Relaxed surfaces of DyIr2Si2 (P4/nmm)

Miller indices refer to the conventional cell with roughly a = 4.1 Å, c = 9.7 Å. A slab's termination, or an adsorbate's site, needn't be the most stable one. Unless it was free, the lattice is the bulk crystal's, which may come from another functional.

A (001) slab (4 Dy, 8 Ir and 8 Si atoms), relaxed in r2SCAN with the first 10 atoms held:
20
Lattice="4.1048 0 0 0 4.1048 0 0 0 33.7242" pbc="T T F"
Dy 1.026 1.026 12.488
Si 3.079 3.079 13.698
Ir 3.079 1.026 14.978
Ir 1.026 3.079 14.978
Si 1.026 1.026 16.257
Dy 3.079 3.079 17.467
Ir 1.026 1.026 18.612
Si 3.079 1.026 19.876
Si 1.026 3.079 19.876
Ir 3.079 3.079 21.14
Dy 3.079 3.079 7.903
Ir 1.026 1.026 8.78
Si 3.079 1.026 10.072
Si 1.026 3.079 10.072
Ir 3.079 3.079 11.313
Dy 1.026 1.026 22.336
Si 3.079 3.079 23.524
Ir 3.079 1.026 24.757
Ir 1.026 3.079 24.757
Si 1.026 1.026 25.927

A (001) slab (8 Dy, 16 Ir and 16 Si atoms), relaxed in r2SCAN with the first 22 atoms held:
40
Lattice="5.805 0 0 0 5.805 0 0 0 34.9337" pbc="T T F"
Dy 1.451 0 12.488
Dy 4.354 2.903 12.488
Si 4.354 0 13.698
Si 1.451 2.903 13.698
Ir 0 1.451 14.978
Ir 2.903 1.451 14.978
Ir 0 4.354 14.978
Ir 2.903 4.354 14.978
Si 1.451 0 16.257
Si 4.354 2.903 16.257
Dy 4.354 0 17.467
Dy 1.451 2.903 17.467
Ir 1.451 0 18.612
Ir 4.354 2.903 18.612
Si 0 1.451 19.876
Si 2.903 1.451 19.876
Si 0 4.354 19.876
Si 2.903 4.354 19.876
Ir 4.354 0 21.14
Ir 1.451 2.903 21.14
Dy 1.451 0 22.285
Dy 4.354 2.903 22.285
Dy 4.354 0 7.971
Ir 1.451 0 8.823
Ir 4.354 2.903 8.823
Si 0.06 1.511 10.01
Si 2.842 1.511 10.01
Si 0.06 4.294 10.01
Si 2.842 4.294 10.01
Ir 4.354 0 11.252
Ir 1.451 2.903 11.366
Si 4.354 0 23.461
Si 1.451 2.903 23.52
Ir 2.92 1.434 24.797
Ir 5.787 1.434 24.797
Ir 2.92 4.371 24.797
Ir 5.787 4.371 24.797
Si 1.451 0 26.059
Si 4.354 2.903 26.059
Dy 1.451 2.903 26.819

A (112) slab (10 Dy, 20 Ir and 20 Si atoms), relaxed in r2SCAN:
50
Lattice="5.805 0 0 0 11.3876 0 0 0 26.5367" pbc="T T F"
Si 0 10.278 7.696
Ir 0 4.842 7.751
Si 1.338 2.979 8.197
Si 4.467 2.979 8.197
Dy 2.903 11.26 8.316
Dy 2.903 5.857 8.413
Ir 1.453 8.623 8.462
Ir 4.352 8.623 8.462
Ir 0 1.071 8.588
Si 0 6.828 8.946
Ir 2.903 3.252 9.955
Si 2.903 8.906 10.294
Si 1.397 1.407 10.537
Si 4.408 1.407 10.537
Dy 0 4.234 10.675
Dy 0 9.932 10.765
Ir 1.452 7.021 10.879
Ir 4.353 7.021 10.879
Si 2.903 5.156 11.395
Ir 2.903 11.033 11.353
Ir 0 1.574 12.499
Si 0 7.36 12.786
Dy 2.903 2.551 13.118
Ir 1.439 5.469 13.268
Ir 4.366 5.469 13.268
Si 1.414 11.163 13.268
Si 4.391 11.163 13.268
Dy 2.903 8.387 13.419
Si 0 3.578 13.751
Ir 0 9.364 14.038
Si 2.903 5.782 15.142
Ir 2.903 11.292 15.184
Ir 1.452 3.917 15.658
Ir 4.353 3.917 15.658
Dy 0 1.007 15.771
Dy 0 6.704 15.862
Si 1.397 9.531 16
Si 4.408 9.531 16
Si 2.903 2.032 16.243
Ir 2.903 7.687 16.581
Si 0 4.11 17.591
Ir 0 9.868 17.948
Ir 1.453 2.315 18.075
Ir 4.352 2.315 18.075
Dy 2.903 5.081 18.124
Dy 2.903 11.065 18.221
Si 1.338 7.96 18.34
Si 4.467 7.96 18.34
Si 0 0.66 18.841
Ir 0 6.096 18.786

A (101) slab (6 Dy, 12 Ir and 12 Si atoms), relaxed in r2SCAN:
30
Lattice="4.1048 0 0 0 10.622 0 0 0 26.7286" pbc="T T F"
Dy 3.079 5.881 8.01
Si 3.079 2.723 8.61
Ir 1.026 7.848 8.879
Ir 1.026 3.84 8.987
Si 3.079 8.981 8.985
Ir 3.079 0.631 9.827
Si 1.026 5.882 10.167
Si 1.026 1.776 10.404
Ir 3.079 7.037 10.639
Dy 3.079 3.945 11.46
Dy 1.026 9.367 11.486
Si 3.079 0.905 12.244
Ir 1.026 6.284 12.484
Ir 1.026 2.016 12.832
Si 3.079 7.503 12.992
Si 1.026 4.224 13.736
Ir 3.079 9.71 13.897
Ir 3.079 5.443 14.244
Si 1.026 0.199 14.484
Dy 3.079 2.359 15.243
Dy 1.026 7.782 15.269
Ir 1.026 4.69 16.089
Si 3.079 9.95 16.324
Si 3.079 5.845 16.562
Ir 1.026 0.473 16.902
Si 1.026 2.746 17.744
Ir 3.079 7.887 17.742
Ir 3.079 3.879 17.849
Si 1.026 9.004 18.118
Dy 1.026 5.846 18.718

A (103) slab (10 Dy, 20 Ir and 20 Si atoms), relaxed in r2SCAN:
50
Lattice="4.1048 0 0 0 15.736 0 0 0 26.8399" pbc="T T F"
Si 3.079 2.345 7.773
Ir 3.079 15.68 7.873
Si 1.026 7.744 8.048
Ir 1.026 10.136 8.007
Dy 3.079 5.362 8.422
Dy 1.026 13.271 8.456
Ir 1.026 3.124 8.581
Si 3.079 10.956 8.667
Si 1.026 0.675 8.8
Ir 3.079 8.444 9.009
Si 3.079 14.92 10.095
Ir 1.026 6.867 10.299
Si 1.026 4.476 10.511
Ir 3.079 12.523 10.493
Dy 3.079 2.173 10.881
Dy 1.026 10.128 10.881
Ir 1.026 15.631 11.102
Si 3.079 7.692 11.268
Ir 3.079 5.266 11.516
Si 1.026 13.246 11.534
Ir 1.026 3.679 12.783
Si 3.079 11.575 12.757
Si 1.026 1.28 13.037
Ir 3.079 9.178 13.088
Dy 3.079 14.679 13.35
Dy 1.026 6.831 13.49
Si 3.079 4.494 13.803
Ir 1.026 12.332 13.752
Ir 3.079 2.095 14.057
Si 1.026 9.936 14.083
Ir 1.026 0.508 15.324
Si 3.079 8.264 15.306
Si 1.026 13.819 15.572
Ir 3.079 5.879 15.738
Dy 1.026 3.601 15.958
Dy 3.079 11.382 15.959
Si 3.079 1.299 16.328
Ir 1.026 8.987 16.347
Ir 3.079 14.644 16.541
Si 1.026 6.59 16.745
Ir 1.026 13.066 17.831
Si 3.079 5.099 18.04
Si 1.026 10.554 18.173
Ir 3.079 2.651 18.259
Dy 1.026 0.412 18.418
Dy 3.079 8.239 18.383
Ir 3.079 11.374 18.832
Si 3.079 13.766 18.792
Ir 1.026 5.83 18.967
Si 1.026 3.429 19.067

A (100) slab (6 Dy, 12 Ir and 12 Si atoms), relaxed in r2SCAN:
30
Lattice="4.1048 0 0 0 9.7969 0 0 0 25.6019" pbc="T T F"
Ir 1.026 3.535 7.534
Si 3.079 4.748 7.565
Si 1.026 1.137 7.654
Ir 3.079 0.021 7.893
Dy 1.026 7.487 7.88
Si 1.026 4.804 9.56
Ir 3.079 6.127 9.558
Dy 3.079 2.473 9.693
Si 3.079 8.502 9.839
Ir 1.026 9.759 9.828
Ir 1.026 3.702 11.711
Si 3.079 4.954 11.716
Ir 3.079 0.026 11.809
Si 1.026 1.333 11.813
Dy 1.026 7.214 11.801
Dy 3.079 2.583 13.801
Si 3.079 8.464 13.789
Ir 1.026 9.77 13.793
Si 1.026 4.843 13.886
Ir 3.079 6.095 13.891
Ir 3.079 0.038 15.774
Si 1.026 1.295 15.763
Dy 1.026 7.324 15.909
Ir 1.026 3.67 16.043
Si 3.079 4.993 16.042
Dy 3.079 2.31 17.722
Ir 1.026 9.776 17.709
Si 3.079 8.66 17.948
Si 1.026 5.049 18.037
Ir 3.079 6.262 18.068

A (102) slab (8 Dy, 16 Ir and 16 Si atoms), relaxed in r2SCAN with the first 13 atoms held:
40
Lattice="4.1048 0 0 0 12.7818 0 0 0 27.9247" pbc="T T F"
Si 3.079 0.459 12.389
Dy 3.079 3.624 12.364
Ir 3.079 6.85 12.389
Ir 1.026 1.428 13.201
Ir 3.079 10.954 13.151
Ir 1.026 5.532 13.962
Dy 1.026 8.758 13.988
Si 1.026 11.923 13.962
Si 1.026 3.233 14.713
Si 3.079 6.513 14.784
Dy 3.079 0.987 15.51
Ir 3.079 4.213 15.535
Si 3.079 10.604 15.535
Dy 1.026 1.166 8.044
Ir 1.026 10.927 7.989
Si 1.026 8.572 8.493
Si 3.079 11.816 8.509
Si 3.079 3.273 9.142
Ir 3.079 9.444 9.295
Dy 3.079 6.299 9.377
Ir 1.026 4.158 9.867
Ir 3.079 0.981 9.98
Dy 1.026 11.472 10.825
Si 1.026 1.912 10.885
Ir 1.026 8.134 10.863
Si 1.026 5.822 11.579
Si 3.079 9.149 11.653
Ir 3.079 8.306 16.368
Ir 1.026 11.482 16.395
Ir 1.026 2.953 17.087
Dy 1.026 6.081 17.078
Si 1.026 9.2 17.209
Si 1.026 0.581 17.877
Si 3.079 3.841 17.939
Ir 3.079 1.502 18.405
Dy 3.079 11.161 18.53
Si 3.079 8.01 18.748
Ir 3.079 5.732 19.403
Ir 1.026 8.91 19.541
Si 1.026 6.592 20.108

A (104) slab (10 Dy, 20 Ir and 20 Si atoms), relaxed in r2SCAN with the first 15 atoms held:
50
Lattice="4.1048 0 0 0 19.1197 0 0 0 25.9374" pbc="T T F"
Ir 3.079 4.139 11.91
Dy 1.026 8.939 11.945
Ir 3.079 11.288 11.877
Si 3.079 13.698 11.91
Si 3.079 6.557 11.958
Dy 3.079 16.695 12.928
Si 1.026 19.078 12.915
Ir 1.026 2.376 12.962
Si 1.026 11.936 12.962
Ir 1.026 14.346 12.996
Ir 3.079 0.614 14.014
Dy 1.026 5.414 14.048
Ir 3.079 7.763 13.98
Si 3.079 10.174 14.014
Si 3.079 3.032 14.061
Ir 3.079 18.438 7.702
Si 3.079 1.728 7.8
Dy 1.026 16.175 7.989
Ir 1.026 2.399 8.698
Si 1.026 19.087 8.714
Dy 3.079 4.599 8.836
Si 1.026 7 8.756
Ir 1.026 9.371 9.032
Ir 3.079 7.567 9.802
Si 3.079 10.068 9.835
Ir 3.079 14.882 9.77
Si 3.079 17.314 9.779
Dy 1.026 12.422 9.967
Si 1.026 3.449 10.803
Ir 1.026 17.883 10.837
Dy 3.079 1.114 10.885
Ir 1.026 5.854 10.886
Si 1.026 15.455 10.876
Si 1.026 15.589 15.014
Si 1.026 8.305 15.11
Ir 1.026 10.735 15.103
Dy 3.079 13.156 15.069
Ir 1.026 18.015 15.073
Dy 1.026 1.919 16.034
Si 3.079 6.628 16.149
Ir 3.079 16.251 16.085
Si 3.079 18.618 16.142
Ir 3.079 4.14 16.163
Dy 3.079 9.681 17.008
Si 1.026 4.787 17.076
Si 1.026 12.017 17.121
Ir 1.026 14.475 17.114
Ir 1.026 7.183 17.178
Ir 3.079 12.672 17.969
Si 3.079 15.034 18.102

A (201) slab (12 Dy, 24 Ir and 24 Si atoms), relaxed in r2SCAN:
60
Lattice="4.1048 0 0 0 20.0191 0 0 0 27.3927" pbc="T T F"
Si 3.079 4.771 7.783
Ir 1.026 5.962 7.948
Si 1.026 8.32 8.396
Dy 3.079 17.305 8.422
Si 3.079 0.508 8.789
Ir 3.079 9.291 8.88
Ir 1.026 19.398 8.909
Ir 3.079 2.91 9.264
Dy 1.026 11.56 9.294
Si 3.079 14.31 9.495
Si 1.026 4.2 9.589
Ir 1.026 15.461 9.712
Dy 3.079 6.565 10.218
Si 1.026 17.699 10.537
Ir 1.026 8.974 10.801
Ir 3.079 18.928 10.793
Si 3.079 10.211 11.04
Dy 1.026 1.384 11.197
Ir 3.079 12.601 11.211
Si 3.079 3.682 11.554
Si 1.026 13.817 11.607
Ir 1.026 4.902 11.899
Dy 3.079 16.065 12.151
Si 1.026 7.223 12.467
Ir 3.079 8.51 12.717
Ir 1.026 18.562 12.737
Si 3.079 19.848 13.012
Dy 1.026 11.046 13.217
Ir 3.079 2.154 13.462
Si 3.079 13.284 13.586
Si 1.026 3.369 13.807
Ir 1.026 14.499 13.931
Dy 3.079 5.607 14.176
Si 1.026 16.824 14.38
Ir 1.026 8.142 14.676
Ir 3.079 18.109 14.655
Si 3.079 9.429 14.926
Dy 1.026 0.587 15.241
Ir 3.079 11.75 15.493
Si 3.079 2.835 15.785
Si 1.026 12.97 15.838
Ir 1.026 4.051 16.181
Dy 3.079 15.268 16.196
Si 1.026 6.442 16.352
Ir 3.079 7.678 16.591
Ir 1.026 17.744 16.599
Si 3.079 18.973 16.856
Dy 1.026 10.088 17.174
Ir 3.079 1.192 17.681
Si 3.079 12.453 17.803
Si 1.026 2.343 17.898
Dy 3.079 5.093 18.099
Ir 1.026 13.742 18.129
Ir 1.026 7.362 18.513
Ir 3.079 17.274 18.484
Si 1.026 16.144 18.603
Si 3.079 8.333 18.997
Dy 1.026 19.367 18.971
Ir 3.079 10.691 19.444
Si 1.026 11.881 19.61

A (113) slab (10 Dy, 20 Ir and 20 Si atoms), relaxed in r2SCAN with the first 19 atoms held:
50
Lattice="5.805 0 0 2.9025 13.1072 0 0 0 25.8529" pbc="T T F"
Si 5.805 9.243 11.205
Ir 4.354 7.323 11.44
Ir 7.256 7.323 11.44
Si 5.805 5.402 11.675
Dy 2.903 10.147 12.009
Ir 2.903 1.714 12.28
Si 4.354 12.912 12.525
Si 7.256 12.912 12.525
Ir 5.805 11.003 12.77
Dy 5.805 2.57 13.04
Si 2.903 7.315 13.375
Ir 1.451 5.394 13.609
Ir 4.354 5.394 13.609
Si 2.903 3.474 13.844
Dy 5.805 8.219 14.178
Ir 2.903 12.893 14.449
Si 4.354 10.984 14.694
Si 7.256 10.984 14.694
Ir 2.903 9.075 14.939
Dy 5.805 1.308 7.921
Si 1.15 4.019 7.979
Si 4.655 4.019 7.979
Ir 2.903 5.499 8.148
Ir 2.903 2.471 8.403
Dy 5.805 6.716 8.829
Si 2.903 11.196 9.115
Si 2.903 7.461 9.441
Ir 4.345 9.373 9.395
Ir 7.265 9.373 9.395
Dy 5.805 12.072 9.877
Ir 5.805 3.631 10.164
Si 1.584 1.804 10.314
Si 4.221 1.804 10.314
Ir 2.903 13.078 10.515
Dy 2.903 4.611 10.794
Dy 2.903 0.603 15.228
Si 5.805 5.427 15.598
Ir 1.454 3.521 15.786
Ir 4.351 3.521 15.786
Si 5.805 1.587 15.932
Dy 2.903 6.21 16.36
Ir 5.805 10.643 16.721
Ir 5.805 7.499 16.755
Si 4.072 9.029 17.112
Si 7.538 9.029 17.112
Dy 2.903 11.877 17.268
Si 2.903 3.236 17.642
Ir 1.457 1.359 17.726
Ir 4.348 1.359 17.726
Si 5.805 12.652 17.984

A (111) slab (8 Dy, 16 Ir and 16 Si atoms), relaxed in r2SCAN:
40
Lattice="5.805 0 0 2.9025 10.2178 0 0 0 26.4718" pbc="T T F"
Si 1.47 3.862 7.818
Si 5.789 0.05 8.134
Dy 2.891 1.09 8.53
Ir 5.72 2.357 8.567
Ir 4.346 8.776 9.204
Ir 7.251 8.75 9.201
Ir 2.985 4.776 9.273
Dy 5.825 5.931 9.743
Si 2.915 7.033 10.012
Si 1.449 3.161 10.325
Si 4.357 3.16 10.317
Si 5.805 9.441 10.918
Dy 5.8 0.398 11.123
Ir 2.885 1.558 11.476
Ir 4.345 7.737 11.863
Ir 7.271 7.729 11.86
Ir 5.822 3.867 12.12
Dy 2.908 4.93 12.457
Si 5.809 6.112 12.863
Si 4.427 2.23 13.215
Si 1.378 2.216 13.256
Si 2.899 8.552 13.609
Dy 5.799 9.734 14.015
Ir 5.788 0.579 14.352
Ir 4.363 6.927 14.608
Ir 7.241 6.936 14.612
Ir 2.92 2.889 14.996
Dy 5.81 4.048 15.349
Si 2.902 5.223 15.554
Si 4.356 1.286 16.147
Si 1.448 1.286 16.155
Si 5.793 7.631 16.46
Dy 2.883 8.734 16.729
Ir 5.723 9.888 17.199
Ir 4.362 5.888 17.268
Ir 7.262 5.914 17.271
Ir 5.89 2.089 17.904
Dy 2.914 3.356 17.941
Si 5.821 4.396 18.338
Si 4.335 0.584 18.654
